Relaxed structures from a DFT study of these cases:
- an O vacancy with added 2 H near the interface of amorphous Al2O3 on amorphous InGa3Zn2O8
- an O vacancy near the interface of amorphous Al2O3 on amorphous InGa3Zn2O8

They can include metastable forms and reference structures, such as a clean host or a free molecule. Learned potentials proposed many of the starting structures, and made any amorphous part.

A periodic cell (Al52Ga30H2In10O157Zn20, charge +2), relaxed in r2SCAN:
271
Lattice="11 0 0 0 11 0 0 0 25.3497" pbc="T T T"
Ga 8.329 3.906 0.245
O 7.847 9.396 0.221
O 0.24 9.878 0.284
In 2.444 3.893 0.518
Zn 3.565 0.662 0.703
O 5.518 7.171 0.653
Zn 7.594 0.365 0.764
Ga 9.551 9.078 0.944
Ga 5.488 5.218 1.001
Ga 3.396 7.329 1.035
O 5.753 3.186 1.233
O 8.922 5.442 1.187
O 3.635 5.454 1.205
O 1.475 7.711 1.214
In 10.954 6.167 1.277
O 8.925 2.794 1.61
O 2.954 2.257 1.701
Zn 10.867 2.826 1.728
O 3.27 10.062 1.716
O 0.324 0.952 1.776
Zn 1.411 9.708 1.908
O 8.957 10.547 2.144
O 6.246 0.345 2.181
O 0.782 4.416 2.313
O 9.828 7.785 2.331
Ga 6.003 2.081 2.638
O 5.98 5.522 2.813
Zn 8.259 6.412 2.774
O 3.903 7.801 2.805
O 7.2 8.012 3.023
Ga 10.257 0.349 3.194
Zn 8.646 3.688 3.266
Ga 5.592 7.291 3.382
Ga 3.825 9.827 3.444
Ga 2.803 1.986 3.484
In 7.255 10.012 3.481
O 0.355 9.807 3.606
O 0.909 6.681 3.844
O 4.621 2.533 3.881
O 7.255 2.454 3.943
Zn 4.752 4.569 3.916
Ga 10.685 8.05 3.96
O 2.847 0.309 4.125
Ga 1.249 4.782 4.079
O 9.998 1.867 4.268
O 8.702 5.25 4.298
Zn 2.745 7.116 4.338
O 5.391 9.74 4.399
O 1.734 2.927 4.598
O 3.083 5.202 4.68
O 8.667 10.687 4.904
O 2.925 8.884 5.054
Zn 1.583 10.323 5.127
Ga 8.303 1.533 5.201
O 5.169 7.216 5.199
Ga 5.482 2.448 5.57
O 5.898 4.258 5.621
O 10.026 7.998 5.641
O 0.51 4.691 5.83
Zn 10.709 2.889 5.857
Ga 4.59 8.843 5.988
O 6.65 1.135 6.101
In 7.812 4.997 6.206
Zn 4.807 5.835 6.418
O 8.749 2.877 6.488
In 2.434 3.86 6.54
Zn 10.747 6.325 6.586
O 4.042 2.428 6.741
In 9.132 9.586 6.681
O 0.553 10.302 6.697
O 4.524 10.442 7.001
O 7.101 9.168 7.206
O 0.96 2.439 7.433
Ga 6.306 10.806 7.374
O 9.184 5.764 7.489
O 1.334 7.057 7.46
Zn 1.555 0.584 7.734
O 6.328 5.995 7.653
O 3.641 5.084 7.752
O 4.22 8.044 7.798
Ga 0.863 8.75 7.767
O 8.874 0.266 8.058
Ga 4.454 1.917 8.45
In 8.042 2.212 8.454
O 10.123 8.881 8.48
O 6.136 1.16 8.691
Zn 2.898 6.71 8.665
Ga 3.868 9.783 8.692
In 6.199 7.822 8.758
O 3.153 0.747 8.911
Ga 5.478 4.823 8.946
O 2.032 9.538 8.901
O 7.149 3.985 9.117
Ga 0.384 2.72 9.2
Zn 8.803 5.1 9.231
O 9.663 3.211 9.504
O 5.498 9.694 9.635
O 0.254 0.878 9.739
O 4.533 3.292 9.663
O 1.646 3.947 9.779
Ga 9.612 10.91 9.752
Ga 9.511 7.903 9.896
O 4.899 6.298 9.956
O 7.782 7.36 10.005
Zn 1.904 0.048 10.359
O 10.06 6.225 10.37
Zn 6.325 0.223 10.549
O 8.229 0.973 10.557
O 2.135 6.947 10.574
Ga 3.106 3.353 10.801
O 9.823 9.463 10.982
In 0.789 5.417 11.094
O 3.022 9.834 11.309
O 2.484 1.775 11.538
In 9.154 2.573 11.614
Ga 4.49 6.349 11.74
Zn 7.895 6.286 11.695
Ga 2.238 8.305 11.838
O 0.02 3.518 11.931
O 5.354 1.042 12.036
O 3.549 4.683 12.027
O 8.274 4.454 12.153
O 6.13 6.84 12.436
Zn 3.697 0.21 12.487
O 10.325 1.114 12.836
Ga 1.108 1.58 12.802
Ga 9.896 9.08 12.807
O 3.538 7.477 12.928
O 8.569 7.784 12.996
O 0.694 8.341 12.97
O 0.696 5.642 13.229
Ga 6.208 1.909 13.363
O 2 0.09 13.506
Ga 6.798 8.222 13.486
O 8.057 2.143 13.625
Al 0.095 4.064 13.618
O 6.011 3.713 13.661
Zn 4.119 4.142 13.746
O 6.628 10.011 13.726
Al 7.865 4.078 13.823
O 1.323 2.886 14.069
Al 0.787 7.052 14.214
O 9.77 10.013 14.394
Ga 9.497 0.944 14.561
O 9.623 4.088 14.594
Al 3.784 7.498 14.732
O 7.555 5.554 14.858
O 4.252 5.719 15.014
O 5.558 1.375 15.076
O 5.852 7.596 15.08
O 3.401 9.271 15.094
Al 2.054 10.481 15.127
Al 6.534 10.866 15.234
O 2.153 6.801 15.253
O 10.428 7.278 15.281
O 3.342 3.444 15.5
Al 5.915 5.781 15.616
Al 8.889 6.474 15.662
Al 1.536 2.518 15.83
O 8.127 0.367 15.865
O 10.624 1.902 15.883
Al 2.619 5.148 15.888
Al 10.03 8.98 15.856
O 2.369 0.958 16.038
Al 4.853 2.696 16.139
O 8.366 8.175 16.113
O 0.728 9.671 16.066
O 0.929 4.29 16.175
Al 9.965 3.575 16.348
O 5.814 9.841 16.443
O 5.89 4.117 16.47
Al 6.65 8.251 16.655
Al 4.159 9.376 16.704
O 8.242 2.88 16.868
O 9.119 5.228 16.958
O 4.281 7.685 17.093
O 6.771 6.325 17.233
Al 7.455 4.423 17.253
Al 8.097 1.216 17.425
O 2.759 5.341 17.642
O 3.033 10.222 17.649
O 4.424 1.982 17.654
O 1.671 2.529 17.816
Al 1.294 9.645 17.773
Al 2.819 1.047 17.919
O 10.437 3.452 18.199
Al 1.286 4.361 18.195
Al 3.112 6.986 18.182
O 1.656 7.979 18.218
O 10.336 9.012 18.21
O 6.654 0.672 18.298
O 9.481 0.773 18.446
O 6.896 8.609 18.399
Al 0.052 1.778 18.528
O 0.168 5.795 18.515
O 1.008 0.189 18.607
H 7.793 4.493 18.887
Al 9.625 4.963 18.879
Al 7.113 6.957 18.888
Al 0.097 7.487 18.928
Al 5.255 1.62 19.201
O 8.84 6.74 19.322
Al 6.465 10.144 19.367
Al 9.554 10.218 19.354
O 3.531 0.956 19.666
O 4.858 9.362 19.748
O 3.568 6.804 19.861
O 6.01 6.28 20.035
O 6.073 3.023 20.13
O 1.845 4.308 20.053
O 8.037 10.037 20.213
O 0.526 1.881 20.262
H 8.932 6.77 20.29
Al 1.038 0.138 20.504
O 5.86 0.541 20.593
O 9.781 4.697 20.633
O 2.173 9.735 20.591
O 0.255 7.467 20.661
Al 4.974 7.821 20.735
Al 3.836 10.486 20.683
Al 5.947 4.686 20.808
Al 2.917 5.508 20.843
O 10.501 10.307 20.799
Al 1.322 3.052 21.236
Al 6.639 1.872 21.506
O 4.279 4.56 21.465
Al 0.108 5.803 21.569
Al 1.803 8.173 21.599
O 6.439 8.4 21.587
O 3.662 8.242 21.943
Al 7.673 9.545 21.895
O 8.308 2.362 22.01
O 1.841 6.28 21.982
O 7.204 4.889 22.08
Al 8.908 4.228 22.168
O 1.067 0.373 22.292
O 2.664 2.451 22.287
O 0.413 4.02 22.386
O 3.993 10.97 22.469
Al 10.676 10.173 22.626
O 9.743 6.088 22.665
O 9.156 9.05 22.731
O 7.145 0.08 22.843
O 5.644 2.512 22.84
Al 4.092 3.362 22.763
Al 2.526 0.807 23.07
O 0.867 8.819 23.056
O 5.048 6.366 23.311
Al 8.478 1.318 23.474
Al 6.625 5.785 23.52
Al 4.261 7.879 23.541
Al 9.276 7.479 23.583
Al 5.426 10.812 23.556
O 9.988 0.463 23.884
O 9.287 3.844 23.959
Al 0.056 3.945 24.099
O 7.622 7.116 24.113
O 5.442 9.136 24.125
O 4.036 3.474 24.497
O 2.121 0.53 24.72
O 2.918 7.985 24.658
Al 5.72 2.61 24.807
Al 1.093 8.367 24.81
O 5.121 0.885 24.902
O 7.545 1.918 24.861
O 6.642 4.576 24.86
O 0.932 5.157 25.003
O 10.317 7.672 24.997
O 0.505 2.571 25.095
Al 6.623 8.226 25.116
Al 0.413 0.733 25.261

A periodic cell (Al52Ga30H2In10O157Zn20), relaxed in r2SCAN:
271
Lattice="11 0 0 0 11 0 0 0 25.3497" pbc="T T T"
Ga 8.329 3.935 0.237
O 7.858 9.411 0.18
O 0.244 9.884 0.259
In 2.43 3.89 0.529
O 5.489 7.157 0.563
Zn 3.572 0.656 0.712
Zn 7.624 0.394 0.774
Ga 9.552 9.089 0.933
Ga 5.474 5.216 0.995
Ga 3.391 7.336 1.022
O 8.927 5.472 1.144
O 5.747 3.195 1.218
O 3.623 5.46 1.177
O 1.477 7.724 1.194
In 10.968 6.173 1.296
O 8.923 2.808 1.577
O 2.96 2.248 1.69
O 3.274 10.032 1.68
O 0.322 0.934 1.78
Zn 10.859 2.805 1.753
Zn 1.403 9.734 1.909
O 8.964 10.562 2.109
O 6.243 0.355 2.157
O 0.806 4.395 2.281
O 9.824 7.799 2.312
Ga 5.999 2.09 2.634
O 5.975 5.536 2.79
Zn 8.25 6.419 2.75
O 3.912 7.787 2.785
O 7.178 8.035 2.91
Ga 10.237 0.341 3.228
Zn 8.689 3.671 3.277
Ga 5.602 7.303 3.391
Ga 3.827 9.807 3.419
Ga 2.808 1.986 3.482
In 7.261 10.021 3.469
O 0.359 9.802 3.602
O 0.9 6.669 3.764
O 4.62 2.534 3.872
O 7.265 2.471 3.909
Zn 4.765 4.579 3.929
Ga 10.681 8.042 3.951
O 2.849 0.291 4.084
Ga 1.252 4.767 4.061
O 9.984 1.931 4.221
O 8.7 5.272 4.264
Zn 2.727 7.11 4.314
O 5.399 9.703 4.362
O 1.734 2.927 4.583
O 3.077 5.212 4.657
O 8.727 10.714 4.843
O 2.943 8.867 5.029
Zn 1.602 10.308 5.126
Ga 8.291 1.551 5.187
O 5.214 7.2 5.199
Ga 5.456 2.442 5.582
O 5.889 4.25 5.612
O 10.026 7.992 5.629
O 0.496 4.708 5.798
Zn 10.687 2.907 5.862
O 6.629 1.097 6.03
Ga 4.611 8.829 5.978
In 7.819 5.014 6.185
Zn 4.819 5.832 6.435
O 8.72 2.895 6.474
In 2.418 3.885 6.552
Zn 10.75 6.333 6.595
O 4.006 2.414 6.736
In 9.141 9.598 6.667
O 0.592 10.297 6.71
O 4.53 10.435 6.979
O 7.099 9.158 7.162
O 0.938 2.462 7.417
Ga 6.319 10.807 7.358
O 9.187 5.772 7.494
O 1.334 7.055 7.473
Zn 1.586 0.633 7.672
O 6.35 5.973 7.659
O 3.649 5.087 7.763
O 4.239 8.028 7.77
Ga 0.874 8.755 7.796
O 8.847 0.274 8.036
Ga 4.438 1.912 8.449
In 8.035 2.234 8.462
O 10.125 8.908 8.498
O 6.129 1.167 8.664
Zn 2.908 6.717 8.67
In 6.221 7.821 8.743
Ga 3.879 9.769 8.669
O 3.141 0.719 8.894
Ga 5.492 4.817 8.969
O 2.067 9.451 8.963
Ga 0.383 2.709 9.199
O 7.157 3.994 9.214
Zn 8.811 5.105 9.231
O 9.667 3.222 9.51
O 5.5 9.689 9.622
O 0.246 0.871 9.746
O 4.533 3.28 9.67
Ga 9.603 10.896 9.733
O 1.65 3.94 9.78
Ga 9.517 7.907 9.909
O 4.911 6.309 9.954
O 7.782 7.375 10.031
Zn 1.883 0.004 10.331
O 10.059 6.228 10.396
Zn 6.327 0.221 10.534
O 8.221 0.965 10.556
O 2.185 6.928 10.615
Ga 3.106 3.351 10.805
O 9.825 9.458 11.007
In 0.798 5.413 11.086
O 3.015 9.85 11.35
O 2.487 1.775 11.552
In 9.139 2.575 11.598
Zn 7.884 6.271 11.69
Ga 4.464 6.364 11.727
Ga 2.235 8.316 11.849
O 0.023 3.499 11.939
O 5.364 1.041 12.046
O 3.552 4.685 12.036
O 8.283 4.454 12.199
Zn 3.679 0.25 12.481
O 6.116 6.825 12.454
Ga 1.09 1.591 12.789
Ga 9.889 9.066 12.817
O 10.307 1.123 12.862
O 3.536 7.484 12.952
O 8.57 7.756 13.049
O 0.698 8.343 13.003
O 0.695 5.633 13.245
Ga 6.209 1.904 13.372
O 1.982 0.11 13.529
Ga 6.791 8.21 13.485
Al 0.082 4.058 13.614
O 8.052 2.143 13.679
O 6.008 3.704 13.714
Zn 4.118 4.139 13.744
O 6.631 9.996 13.754
Al 7.865 4.061 13.854
O 1.302 2.882 14.09
Al 0.793 7.042 14.222
O 9.763 10.008 14.408
Ga 9.491 0.942 14.571
O 9.631 4.099 14.625
Al 3.78 7.494 14.738
O 7.551 5.531 14.903
O 4.245 5.713 15.036
O 5.557 1.367 15.1
O 5.85 7.586 15.101
O 3.391 9.264 15.121
Al 2.046 10.48 15.131
Al 6.533 10.861 15.249
O 2.152 6.796 15.276
O 10.44 7.269 15.304
O 3.336 3.437 15.516
Al 5.907 5.775 15.633
Al 8.898 6.466 15.66
Al 1.533 2.513 15.838
O 8.126 0.357 15.889
O 10.625 1.9 15.928
Al 2.622 5.142 15.901
Al 10.03 8.972 15.851
O 2.362 0.949 16.061
Al 4.853 2.694 16.144
O 8.373 8.161 16.133
O 0.723 9.668 16.083
O 0.934 4.289 16.21
Al 9.97 3.577 16.366
O 5.877 4.118 16.506
O 5.813 9.836 16.462
Al 6.653 8.244 16.664
Al 4.158 9.371 16.721
O 8.239 2.886 16.886
O 9.123 5.235 16.98
O 4.29 7.686 17.126
Al 7.455 4.433 17.258
O 6.766 6.322 17.256
Al 8.094 1.22 17.434
O 4.42 1.977 17.661
O 2.764 5.339 17.659
O 3.035 10.217 17.672
O 1.675 2.528 17.835
Al 1.295 9.642 17.784
Al 2.818 1.044 17.925
O 10.437 3.455 18.215
Al 1.283 4.361 18.198
Al 3.114 6.984 18.197
O 1.658 7.976 18.228
O 10.341 9.011 18.237
O 6.652 0.671 18.306
O 6.904 8.609 18.41
O 9.477 0.778 18.458
Al 0.051 1.778 18.521
O 0.168 5.798 18.527
O 1.002 0.188 18.612
H 7.795 4.499 18.897
Al 9.623 4.967 18.886
Al 7.113 6.958 18.903
Al 0.099 7.488 18.94
Al 5.252 1.613 19.204
O 8.838 6.742 19.344
Al 6.463 10.138 19.374
Al 9.557 10.224 19.361
O 3.526 0.95 19.675
O 4.856 9.354 19.751
O 3.564 6.804 19.879
O 6.004 6.275 20.04
O 6.075 3.016 20.127
O 1.837 4.312 20.061
O 8.04 10.051 20.214
O 0.52 1.882 20.263
H 8.931 6.767 20.312
Al 1.037 0.142 20.505
O 5.856 0.535 20.593
O 9.788 4.692 20.637
O 2.163 9.732 20.582
O 0.262 7.463 20.67
Al 3.829 10.471 20.686
Al 5.944 4.678 20.807
Al 4.977 7.812 20.753
O 10.5 10.315 20.806
Al 2.916 5.503 20.851
Al 1.316 3.051 21.238
O 4.271 4.537 21.447
Al 6.641 1.86 21.505
Al 0.113 5.8 21.579
Al 1.806 8.177 21.604
O 6.456 8.409 21.565
O 3.662 8.275 21.944
Al 7.679 9.555 21.895
O 8.309 2.362 21.996
O 1.849 6.283 21.993
O 7.207 4.887 22.069
Al 8.905 4.226 22.163
O 1.073 0.375 22.289
O 2.66 2.448 22.281
O 0.42 4.025 22.391
O 3.991 10.975 22.464
Al 10.678 10.18 22.632
O 9.737 6.094 22.656
O 9.159 9.052 22.724
O 7.144 0.093 22.827
O 5.643 2.512 22.826
Al 4.089 3.355 22.757
O 0.869 8.826 23.049
Al 2.529 0.81 23.074
O 5.059 6.386 23.197
Al 8.481 1.332 23.471
Al 6.619 5.795 23.504
Al 4.269 7.883 23.538
Al 5.426 10.822 23.55
Al 9.275 7.483 23.583
O 9.986 0.471 23.868
O 9.284 3.836 23.942
Al 0.053 3.944 24.105
O 7.616 7.124 24.094
O 5.451 9.145 24.105
O 4.032 3.485 24.485
O 2.915 7.977 24.633
O 2.124 0.535 24.719
O 7.532 1.923 24.842
Al 5.717 2.618 24.802
O 6.633 4.583 24.835
Al 1.092 8.37 24.806
O 5.105 0.898 24.882
O 0.925 5.164 24.993
O 10.323 7.677 24.982
O 0.501 2.566 25.089
Al 6.629 8.239 25.111
Al 0.418 0.735 25.271

A periodic cell (Al52Ga30H2In10O157Zn20), relaxed in r2SCAN:
271
Lattice="11 0 0 0 11 0 0 0 25.3497" pbc="T T T"
O 7.831 9.389 0.179
Ga 8.299 3.989 0.299
O 0.24 9.899 0.282
In 2.442 3.877 0.523
O 5.476 7.149 0.55
Zn 7.567 0.339 0.683
Zn 3.587 0.645 0.718
Ga 9.538 9.093 0.939
Ga 5.466 5.216 0.986
Ga 3.372 7.335 1.03
O 8.934 5.534 1.098
O 5.78 3.2 1.197
O 3.617 5.457 1.168
O 1.467 7.743 1.209
In 10.983 6.19 1.31
O 8.949 2.852 1.578
O 2.986 2.243 1.689
O 3.278 10.02 1.679
O 0.326 0.959 1.793
Zn 10.881 2.826 1.77
Zn 1.404 9.736 1.926
O 6.237 0.352 2.128
O 8.958 10.575 2.084
O 0.823 4.414 2.28
O 9.827 7.806 2.324
Ga 6.012 2.086 2.617
O 5.98 5.534 2.777
Zn 8.261 6.423 2.759
O 3.915 7.779 2.784
O 7.181 8.036 2.898
Ga 10.224 0.343 3.225
Zn 8.72 3.64 3.325
Ga 5.609 7.302 3.385
Ga 3.834 9.805 3.42
In 7.265 10.03 3.444
Ga 2.823 1.986 3.482
O 0.358 9.814 3.611
O 0.911 6.676 3.768
O 7.274 2.447 3.901
O 4.636 2.531 3.862
Zn 4.78 4.575 3.929
Ga 10.691 8.048 3.961
O 2.854 0.29 4.08
Ga 1.269 4.773 4.065
O 9.983 1.945 4.216
O 8.706 5.271 4.262
Zn 2.739 7.112 4.325
O 5.41 9.703 4.354
O 1.745 2.93 4.576
O 3.092 5.214 4.657
O 8.743 10.71 4.825
O 2.956 8.871 5.032
Zn 1.613 10.313 5.134
Ga 8.296 1.538 5.197
O 5.224 7.199 5.194
Ga 5.47 2.433 5.575
O 5.903 4.242 5.604
O 10.045 7.988 5.643
O 0.511 4.71 5.799
Zn 10.687 2.916 5.873
O 6.638 1.086 6.032
Ga 4.631 8.83 5.977
In 7.826 5.015 6.193
Zn 4.828 5.827 6.427
O 8.725 2.891 6.472
In 2.429 3.876 6.554
Zn 10.766 6.327 6.613
O 4.019 2.408 6.727
In 9.151 9.593 6.665
O 0.6 10.289 6.718
O 4.552 10.431 6.98
O 7.113 9.146 7.163
O 0.943 2.467 7.419
Ga 6.341 10.799 7.371
O 9.202 5.755 7.495
O 1.339 7.051 7.508
O 6.359 5.969 7.647
Zn 1.567 0.633 7.694
O 3.662 5.081 7.756
O 4.255 8.026 7.766
Ga 0.879 8.755 7.814
O 8.843 0.272 8.023
Ga 4.446 1.902 8.44
In 8.046 2.235 8.467
O 10.129 8.93 8.522
O 6.139 1.165 8.666
Zn 2.936 6.716 8.67
In 6.236 7.807 8.746
Ga 3.892 9.764 8.667
O 3.15 0.709 8.886
Ga 5.504 4.807 8.964
O 2.083 9.435 8.98
Ga 0.393 2.716 9.207
O 7.171 3.996 9.201
Zn 8.826 5.122 9.251
O 9.676 3.222 9.51
O 5.522 9.684 9.616
O 0.262 0.859 9.717
O 4.543 3.269 9.664
Ga 9.614 10.881 9.719
O 1.672 3.937 9.777
O 4.931 6.299 9.943
Ga 9.538 7.901 9.93
O 7.815 7.307 10.007
Zn 1.904 0.003 10.336
O 10.145 6.236 10.355
Zn 6.338 0.224 10.535
O 8.237 0.964 10.543
O 2.301 6.912 10.674
Ga 3.119 3.33 10.804
O 9.812 9.455 11.021
In 0.85 5.417 11.102
O 3.034 9.847 11.357
O 2.491 1.754 11.545
In 9.155 2.574 11.595
Zn 7.812 6.262 11.7
Ga 4.381 6.392 11.697
O 0.036 3.513 11.922
Ga 2.238 8.335 11.897
O 5.365 1.04 12.042
O 3.542 4.673 12.03
O 8.264 4.45 12.171
O 6.058 6.856 12.426
Zn 3.692 0.236 12.503
O 10.317 1.124 12.847
Ga 1.103 1.568 12.791
Ga 9.87 9.058 12.834
O 3.516 7.491 13.001
O 8.533 7.762 13.039
O 0.683 8.335 13.007
O 0.717 5.634 13.26
Ga 6.216 1.887 13.377
O 1.982 0.088 13.532
Ga 6.753 8.213 13.481
Al 0.107 4.051 13.601
O 8.058 2.125 13.651
O 6.017 3.69 13.726
Zn 4.133 4.151 13.736
Al 7.882 4.053 13.837
O 6.601 9.995 13.766
O 1.328 2.873 14.069
Al 0.79 7.045 14.246
O 9.769 10.016 14.415
Ga 9.494 0.946 14.563
O 9.64 4.048 14.574
Al 3.78 7.499 14.786
O 7.559 5.544 14.854
O 4.247 5.709 15.042
O 5.567 1.357 15.102
O 5.831 7.583 15.108
O 3.391 9.281 15.13
Al 2.034 10.475 15.147
O 2.145 6.802 15.31
O 10.419 7.298 15.299
Al 6.528 10.845 15.271
O 3.352 3.433 15.508
Al 5.924 5.762 15.614
Al 8.874 6.499 15.658
Al 1.543 2.513 15.823
O 8.128 0.344 15.889
O 10.638 1.893 15.908
Al 2.631 5.136 15.898
Al 10.017 8.998 15.885
O 2.37 0.951 16.052
Al 4.874 2.7 16.13
O 8.349 8.195 16.133
O 0.725 9.659 16.102
O 0.952 4.288 16.179
Al 9.986 3.58 16.335
O 5.902 4.122 16.509
O 5.799 9.823 16.493
Al 6.63 8.219 16.677
Al 4.13 9.389 16.739
O 8.248 2.875 16.833
O 9.169 5.212 16.888
O 4.215 7.691 17.108
Al 7.505 4.433 17.231
O 6.815 6.328 17.219
Al 8.091 1.23 17.42
O 4.434 1.97 17.639
O 2.785 5.337 17.658
O 2.995 10.22 17.692
O 1.672 2.531 17.814
Al 1.24 9.631 17.831
Al 2.802 1.058 17.91
O 10.443 3.472 18.19
Al 1.306 4.349 18.199
Al 3.02 7.007 18.175
O 10.3 9.083 18.209
O 6.653 0.658 18.289
O 1.571 7.979 18.361
O 6.836 8.552 18.441
O 9.453 0.821 18.474
Al 0.036 1.801 18.516
O 0.969 0.205 18.624
O 0.268 5.776 18.583
H 7.91 4.462 18.845
Al 9.658 5.029 18.86
Al 7.369 6.953 18.872
Al 10.853 7.459 18.984
O 9.051 6.778 19.094
Al 5.262 1.615 19.18
Al 6.422 10.124 19.324
H 5.274 6.032 19.362
Al 9.52 10.264 19.364
O 3.473 1.055 19.655
O 4.76 9.407 19.702
O 6.161 5.906 19.777
O 3.794 6.729 19.803
O 1.945 4.266 20.038
O 6.176 2.873 20.144
O 7.987 10.055 20.195
O 0.501 1.917 20.261
Al 0.993 0.178 20.514
O 5.733 0.467 20.541
O 9.821 4.724 20.626
O 2.16 9.806 20.615
O 0.177 7.542 20.721
Al 3.829 10.62 20.655
Al 2.978 5.483 20.822
Al 4.842 7.995 20.754
O 10.451 10.355 20.82
Al 6.037 4.452 20.863
Al 1.343 3.065 21.22
O 4.337 4.501 21.424
O 6.446 8.257 21.409
Al 0.073 5.854 21.532
Al 6.691 1.619 21.601
Al 1.716 8.243 21.589
O 1.85 6.307 21.863
Al 7.607 9.497 21.857
O 8.337 2.356 21.991
O 3.582 8.259 21.958
Al 8.949 4.262 22.118
O 7.246 4.9 22.075
O 1.011 0.423 22.306
O 2.663 2.448 22.288
O 0.447 4.035 22.378
O 3.938 10.985 22.467
Al 10.61 10.23 22.648
O 6.946 0.007 22.676
Al 4.11 3.323 22.748
O 9.103 9.063 22.727
O 5.671 2.5 22.806
O 9.772 6.001 22.769
Al 2.483 0.815 23.078
O 0.822 8.87 23.064
O 5.015 6.343 23.209
Al 6.6 5.803 23.484
Al 4.215 7.83 23.543
Al 5.37 10.782 23.536
Al 8.807 1.822 23.628
Al 9.271 7.479 23.571
O 10.017 0.559 23.942
O 9.324 3.637 23.934
O 7.594 7.14 24.044
Al 0.111 3.978 24.09
O 5.417 9.092 24.057
O 4.058 3.469 24.477
O 2.875 7.962 24.636
O 2.13 0.528 24.732
O 7.528 1.924 24.835
Al 5.733 2.585 24.784
O 6.664 4.605 24.822
Al 1.066 8.397 24.816
O 5.119 0.865 24.881
O 0.94 5.201 24.994
O 10.303 7.702 24.983
O 0.562 2.602 25.095
Al 6.607 8.226 25.089
Al 0.438 0.749 25.299
